Relaxed structures: amorphous Ge15Si15Sb14Se28.6S27.4

A learned potential made each cell by melting and quenching, and set its density. DFT then relaxed only the atoms.

A cell of the glass (Ge12S22Sb12Se23Si12), relaxed in r2SCAN-D3:
81
Lattice="13.3372 0 0 0 13.3372 0 0 0 13.3372" pbc="T T T"
Se 9.219 2.526 0.115
S 1.209 1.841 0.178
Ge 0.221 13.247 0.673
Sb 3.461 1.029 0.842
S 13.204 8.657 0.901
S 11.437 0.008 1.315
Se 7.027 5.151 1.261
Si 11.975 6.981 1.355
S 9.948 7.552 1.591
Si 7.895 3.115 1.933
Sb 7.152 9.08 2.027
Sb 9.979 9.973 2.047
Se 3.361 4.104 2.075
Se 4.434 7.504 2.397
S 1.61 12.512 2.368
Se 6.25 1.664 2.575
Si 5.206 5.282 2.624
Ge 1.067 8.075 2.833
Sb 5.543 11.323 2.764
Sb 7.918 12.893 2.882
Se 13.016 6.148 3.204
Se 9.316 2.973 3.652
S 12.996 1.743 3.839
Si 0.6 13.19 4.209
Ge 7.622 8.291 4.507
Ge 3.276 4.166 4.722
Ge 3.977 7.957 4.724
Se 5.711 4.816 4.753
Se 12.426 11.562 4.76
Se 8.767 6.266 4.852
Se 2.907 10.042 4.985
Ge 7.356 2.215 5.121
Se 4.151 0.49 5.327
S 2.554 6.394 5.331
S 9.108 9.752 5.353
Se 8.013 13.087 5.403
Sb 10.669 7.839 5.552
Sb 5.201 11.311 5.622
Si 12.818 2.332 5.905
S 5.85 8.349 5.934
Si 2.037 0.289 6.046
Se 12.11 4.455 6.186
S 1.416 2.204 6.804
S 11.301 1.297 6.987
Ge 13.157 11.011 6.964
Se 8.619 3.869 7.425
Se 0.373 8.725 7.354
Si 10.77 3.281 7.659
Se 1.688 12.193 7.786
S 10.34 7.473 7.981
S 11.312 10.963 8.231
Sb 1.241 5.814 8.626
Sb 3.726 7.328 8.649
Si 11.765 8.887 8.636
S 5.144 3.895 9.296
S 4.747 0.479 9.698
S 11.131 3.633 9.708
Ge 8.911 4.364 9.861
Se 5.883 10.622 10.111
S 7.787 1.915 10.158
Sb 2.447 9.349 10.27
Si 5.666 2.217 10.437
Sb 1.378 3.763 10.643
Ge 0.691 7.403 10.704
Se 11.901 8.511 10.854
Ge 4.674 6.795 11.067
S 10.221 0.114 11.219
Ge 3.875 4.421 11.172
Si 5.329 12.457 11.258
S 6.796 7.226 11.4
Si 8.43 0.983 11.988
Se 13.223 11.807 12.185
Ge 6.216 9.342 12.256
S 5.01 2.763 12.431
Se 3.679 8.503 12.49
Se 3.549 12.15 12.647
S 6.809 13.142 12.74
Sb 1.032 5.726 12.763
Si 11.046 12.258 12.819
S 9.684 10.682 13.003
Se 11.839 5.377 13.084

A cell of the glass (Ge12S22Sb10Se23Si12), relaxed in r2SCAN-D3:
79
Lattice="13.2149 0 0 0 13.2149 0 0 0 13.2149" pbc="T T T"
Se 6.902 1.563 0.04
Se 3.713 0.743 0.296
Sb 1.171 1.233 0.283
Se 3.812 7.414 0.363
Si 10.632 2.791 0.476
S 0.183 8.067 0.513
Ge 9.605 8.118 0.502
Se 12.187 11.57 0.582
S 7.517 7.154 0.666
Ge 10.648 5.78 1.007
Sb 1.494 3.993 1.074
S 9.115 4.009 1.435
Si 2.031 8.086 1.607
S 3.992 3.948 1.744
Si 13.106 9.843 1.709
Se 8.655 11.441 1.79
S 11.28 1.591 2.069
Si 4.068 6.03 2.182
S 1.961 10.125 2.24
Si 6.822 7.848 2.521
Se 5.582 9.789 2.454
Sb 10.972 11.894 2.878
Se 11.723 6.278 3.054
S 5.798 6.195 3.381
Se 2.25 6.704 3.424
S 11.881 9.616 3.407
Ge 9.835 2.802 3.544
Si 7.525 10.377 3.464
Se 6.887 1.662 3.607
Se 0.852 0.654 3.92
Sb 4.361 1.049 3.897
Sb 1.256 3.297 3.865
S 8.375 8.433 3.859
Ge 11.906 4.159 4.075
Se 7.367 11.609 5.358
Sb 4.798 11.773 5.54
Si 6.714 2.501 5.728
Se 7.65 4.535 5.715
Si 13.137 0.654 5.988
S 11.138 1.454 6.095
S 4.537 2.381 6.112
Se 11.831 5.021 6.364
Se 0.192 11.677 6.517
S 4.992 7.172 6.895
S 7.409 1.179 7.263
S 0.857 2.046 7.313
Si 12.124 2.982 7.284
Ge 5.228 0.484 7.451
Ge 6.497 5.721 7.533
S 1.443 8.189 7.816
S 8.532 6.546 8.299
Se 2.223 4.864 8.486
Ge 0.277 6.161 8.5
Se 11.471 9.549 8.592
Si 12.631 11.587 8.677
Ge 3.494 7.029 8.814
S 8.03 10.142 8.909
Se 4.49 10.249 8.948
Se 5.596 4.151 8.992
S 11.132 13.014 9.175
Se 11.371 3.495 9.334
Ge 7.953 3.406 9.462
Ge 0.437 8.721 9.907
Sb 4.383 1.013 9.987
Si 6.335 9.728 10.153
Se 0.928 11.223 10.272
Si 8.159 6.592 10.374
Ge 11.947 1.503 10.488
Sb 9.799 10.202 10.559
Sb 7.203 1.04 10.718
Se 6.137 7.539 10.762
Se 1.046 1.629 10.887
Sb 3.987 11.607 11.172
S 9.831 7.763 11.258
S 8.246 4.801 11.426
S 6.289 10.907 11.909
Se 10.215 1.198 12.086
Ge 4.913 2.805 12.627
S 11.953 4.267 12.953

A cell of the glass (Ge12S22Sb12Se23Si12), relaxed in r2SCAN-D3:
81
Lattice="13.3372 0 0 0 13.3372 0 0 0 13.3372" pbc="T T T"
Sb 11.449 3.771 0.004
S 6.712 6.46 0.363
Se 0.266 13.263 1.006
Si 7.368 4.608 1.233
Si 4.022 4.37 1.368
S 2.655 2.715 1.461
Ge 0.138 5.059 1.467
Ge 13.051 8.881 1.562
S 3.667 12.406 1.772
Se 7.289 12.718 1.82
Sb 9.729 7.096 1.873
Sb 11.228 12.589 1.92
S 3.422 6.216 2.112
S 5.803 3.645 2.356
S 9.04 4.746 2.511
S 1.801 9.017 2.567
Si 1.765 12.692 2.645
Se 12.132 6.788 2.854
Se 5.87 9.198 3.135
Se 10.782 1.314 3.338
Si 7.166 10.985 3.366
Si 1.928 2.687 3.482
Se 13.33 3.769 3.68
Si 1.318 10.698 3.729
S 9.045 10.232 3.848
Ge 2.301 6.044 4.204
S 1.917 0.73 4.308
S 12.574 10.687 4.327
Ge 7.775 8.36 4.621
S 3.07 3.831 4.945
Se 6.048 12.29 5.063
Sb 7.76 1.797 5.206
Ge 5.352 4.539 5.406
Sb 9.842 13.243 5.438
Se 4.496 6.843 5.599
Se 2.381 10.659 5.772
Se 9.495 3.696 6.135
Ge 11.527 1.858 6.279
Si 0.158 10.686 6.254
S 7.435 9.28 6.88
Si 6.724 11.219 7.035
S 12.875 8.807 7.054
Se 12.769 12.522 7.36
Sb 6.512 1.101 7.713
Ge 3.253 6.333 7.736
S 8.18 12.565 7.959
Se 4.556 4.102 8.13
S 1.107 2.392 8.421
Si 9.519 3.556 8.432
Se 4.953 11.381 8.496
Sb 1.546 13.151 8.828
Se 10.878 1.733 9.007
Si 12.841 9.155 9.147
S 7.649 2.807 9.236
Se 4.785 7.716 9.188
Sb 6.693 5.4 9.265
Se 9.712 5.54 9.317
Se 10.943 10.311 9.586
S 12.899 7.202 9.929
Si 12.974 2.162 9.99
Se 1.367 10.266 9.994
Ge 2.851 3.395 10.082
Se 3.972 1.223 10.264
Ge 6.405 10.447 10.302
S 0.091 0.238 10.78
Sb 2.938 8.339 11.021
Se 13.243 3.912 11.363
Se 7.09 12.758 11.441
Ge 6.281 4.991 12.001
Ge 12.137 7.769 11.996
Se 4.613 10.027 12.141
Sb 11.49 10.397 12.116
S 4.117 4.546 12.526
Sb 10.119 6.173 12.505
Sb 4.979 0.644 12.62
S 7.679 3.417 12.811
Ge 3.075 12.042 12.834
Se 9.044 9.95 12.99
S 10.131 0.123 13.115
S 0.671 7.62 13.199
Si 8.464 12.153 13.255

A cell of the glass (Ge12S22Sb12Se23Si12), relaxed in r2SCAN-D3:
81
Lattice="13.3372 0 0 0 13.3372 0 0 0 13.3372" pbc="T T T"
Sb 10.227 12.621 0.411
Se 6.056 1.537 0.562
Si 2.137 1.022 0.829
Se 6.317 8.671 1.145
S 0.095 1.592 1.182
Se 9.884 1.708 1.219
S 10.199 5.18 1.271
Se 3.069 5.962 1.416
Si 0.454 11.511 1.461
Sb 3.717 8.429 1.601
Se 8.021 11.973 1.577
Sb 12.375 6.112 1.712
Si 7.861 0.898 1.867
S 3.035 2.57 1.973
Se 2.488 12.344 1.979
S 0.432 9.512 2.257
Se 10.167 9.153 2.554
S 12.068 12.277 2.584
Se 6.816 4.343 2.834
Si 1.044 2.552 2.878
Si 12.005 10.206 3.291
Se 0.156 4.535 3.497
Ge 10.287 5.831 3.556
Sb 7.73 6.687 3.573
S 7.439 1.111 3.938
Se 4.243 7.882 4.114
Si 7.93 3.18 4.375
S 10.056 3.524 4.4
Ge 5.448 10.14 4.404
Sb 8.648 10.287 4.43
S 1.036 1.426 4.653
Ge 2.083 8.779 5.29
S 12.438 10.235 5.351
Se 3.063 11.094 5.656
Ge 10.463 9.413 6.141
Ge 1.365 3.214 6.177
Sb 6.851 6.279 6.249
Se 7.061 3.549 6.489
Se 11.166 7.168 6.492
Ge 10.237 2.437 6.613
Se 6.329 9.472 6.602
S 12.389 3.246 7.325
S 12.509 13.027 7.268
Ge 9.194 6.299 7.579
Se 2.947 7.869 7.658
Sb 4.141 10.226 7.857
S 1.947 1.839 8.027
Si 13.242 1.507 8.211
Ge 8.961 3.899 8.259
Ge 9.929 10.288 8.424
S 8.392 11.982 8.379
Sb 8.422 8.265 9.181
Sb 0.747 8.359 9.217
Si 12.71 12.43 9.287
S 0.397 5.863 9.381
Se 1.491 11.543 9.507
Se 5.686 5.851 9.573
S 11.345 10.976 10.051
S 12.617 1.011 10.223
Si 7.807 12.093 10.394
S 6.606 2.801 10.488
Se 5.648 12.823 10.508
S 10.508 5.28 10.882
Si 12.496 6.002 11.087
Se 4.794 8.752 11.152
Si 5.364 4.364 11.251
S 8.764 0.426 11.414
Se 3.178 3.767 11.48
Ge 6.627 7.006 11.519
Sb 9.56 7.459 11.674
S 7.974 10.416 11.724
Si 6.73 1.134 11.758
Se 12.387 8.168 11.82
Sb 2.114 8.477 11.796
Ge 2.17 11.598 11.916
Se 2.756 0.738 12.023
Ge 2.373 5.799 12.455
Se 0.172 4.714 12.709
Sb 5.731 10.621 12.85
S 13.303 11.687 12.774
S 6.115 5.34 12.964

A cell of the glass (Ge12S22Sb10Se23Si12), relaxed in r2SCAN-D3:
79
Lattice="13.2149 0 0 0 13.2149 0 0 0 13.2149" pbc="T T T"
S 3.83 7.805 0.035
S 11.438 1.297 0.053
Se 4.263 4.031 0.234
Se 9.79 6.839 0.405
Sb 7.319 0.816 0.463
S 1.505 11.098 0.624
Se 8.457 3.47 0.812
Si 11.758 7.838 0.892
Si 4.44 6.138 1.151
S 11.435 9.929 1.24
Se 0.745 3.173 1.251
Sb 11.506 4.516 1.42
Si 2.861 3.766 2.013
Se 6.506 6.622 1.954
Se 12.718 6.631 2.504
S 6.068 10.785 2.482
Si 1.02 11.556 2.729
S 3.203 5.732 2.902
S 12.819 13.058 2.937
Si 8.308 3.442 3.002
Sb 7.289 12.787 3.282
Se 3.078 2.036 3.408
Ge 0.524 1.986 3.552
S 2.896 12.027 3.66
Se 6.224 2.931 3.771
S 9.911 2.347 3.922
Se 0.517 9.668 3.944
S 8.718 5.339 4.101
Sb 6.02 5.508 4.221
Se 9.467 11.709 4.274
Si 5.796 9.912 4.434
S 3.974 8.78 4.563
S 7.409 8.597 4.841
Si 2.505 10.317 4.868
Si 9.774 3.889 5.449
S 11.666 4.808 5.681
Ge 8.26 10.478 5.987
Se 6.007 11.495 6.069
Ge 1.46 3.509 6.315
S 2.253 5.762 6.374
Se 11.829 1.385 6.768
Sb 11.783 7.934 6.827
S 2.36 10.629 6.972
Se 8.582 3.278 7.23
Ge 9.368 0.859 7.294
Sb 2.054 13.055 7.321
S 3.61 3.021 7.583
S 5.498 6.107 7.738
Se 11.738 10.433 7.715
Si 3.583 5.166 7.874
Sb 12.393 3.822 7.956
Se 9.601 7.218 8.018
Ge 7.868 9.031 8.102
Se 0.019 6.94 8.738
Sb 12.617 0.005 8.855
Se 3.692 12.895 9.302
Si 5.01 6.708 9.745
Ge 6.814 13.18 9.727
S 3.15 5.613 9.92
Ge 11.153 9.884 9.95
Ge 9.341 0.641 9.972
Sb 3.682 2.159 10.045
S 4.793 8.792 10.021
Se 8.818 10.397 10.101
Se 0.157 2.078 10.302
Ge 11.56 7.506 10.382
Se 6.221 2.231 10.502
S 9.656 2.882 10.601
Ge 9.972 5.726 11.341
Se 6.541 6.106 11.301
S 12.44 11.277 11.26
Si 11.47 2.538 11.562
Se 6.226 11.966 12.046
S 12.047 4.609 12.133
Ge 5.799 8.339 12.05
Se 0.096 7.976 12.352
Sb 9.684 12.916 12.506
Ge 7.746 10.145 12.628
Si 12.987 10.212 13.017

A cell of the glass (Ge12S22Sb12Se23Si12), relaxed in r2SCAN-D3:
81
Lattice="13.3372 0 0 0 13.3372 0 0 0 13.3372" pbc="T T T"
S 6.686 11.817 0.21
Si 9.518 8.925 0.516
S 10.818 7.209 0.639
Ge 4.76 6.345 0.788
Ge 4.937 3.876 0.912
S 12.329 13.16 0.951
Se 3.354 10.373 1.052
Si 11.357 11.314 1.338
Ge 6.815 7.476 1.455
Se 6.785 2.494 1.608
S 0.42 4.164 1.722
Si 5.393 11.153 1.68
S 12.944 10.029 1.977
Se 2.922 6.886 2.203
Sb 2.552 12.449 2.449
S 3.666 3.24 2.649
Sb 12.243 7.757 2.592
Si 2.232 4.801 2.747
Sb 8.443 5.822 2.82
Ge 9.001 9.588 2.774
Se 6.479 9.412 2.954
Se 9.859 11.757 3.009
S 4.933 12.679 3.091
Si 13.255 3.772 3.742
S 6.391 5.674 4.235
S 13.17 1.718 4.323
S 11.314 4.382 4.358
Sb 9.87 7.799 4.458
S 1.473 4.839 4.735
Se 1.776 11.525 4.743
S 6.562 2.024 4.941
S 9.951 1.153 5.076
Si 11.513 2.523 5.412
Si 6.556 4.067 5.616
Se 7.508 11.215 5.68
Sb 4.024 10.935 5.847
Si 8.288 1.951 6.179
Ge 7.777 8.862 6.282
S 8.473 4.034 6.587
S 4.669 13.142 6.811
S 4.907 4.435 6.866
S 10.913 6.062 7.38
Se 12.338 2.769 7.538
Ge 6.627 12.342 7.578
Se 9.769 9.585 7.663
Sb 0.807 12.86 7.966
Se 8.112 0.808 8.127
Sb 2.343 10.474 8.131
Ge 4.994 2.477 8.159
Ge 6.408 8.673 8.378
Si 10.944 7.874 8.517
Se 4.148 7.743 8.576
Se 13.195 8.336 8.638
Si 11.344 4.456 8.726
Se 2.741 3.144 9.026
Se 7.46 6.859 9.49
Ge 12.207 11.563 9.606
S 9.609 3.732 9.695
Sb 6.715 10.885 9.814
Sb 2.113 0.895 10.043
Ge 5.212 6.259 10.153
Se 12.89 4.737 10.437
Ge 5.609 3.78 10.515
Sb 3.936 10.793 10.491
S 4.277 13.279 10.568
Se 10.433 7.643 10.734
S 11.368 0.114 10.817
Sb 13 7.42 11.014
Se 7.246 1.114 11.542
Se 0.472 11.063 11.546
Sb 10.222 4.67 11.855
Se 4.178 7.372 12.077
Se 3.893 3.318 12.217
Se 7.426 4.762 12.205
Si 12.864 13.019 12.189
Se 1.095 1.377 12.323
Se 7.636 8.354 12.756
S 10.373 10.615 12.906
Si 7.966 2.654 12.995
Ge 5.406 0.471 13.109
S 10.034 2.627 13.336
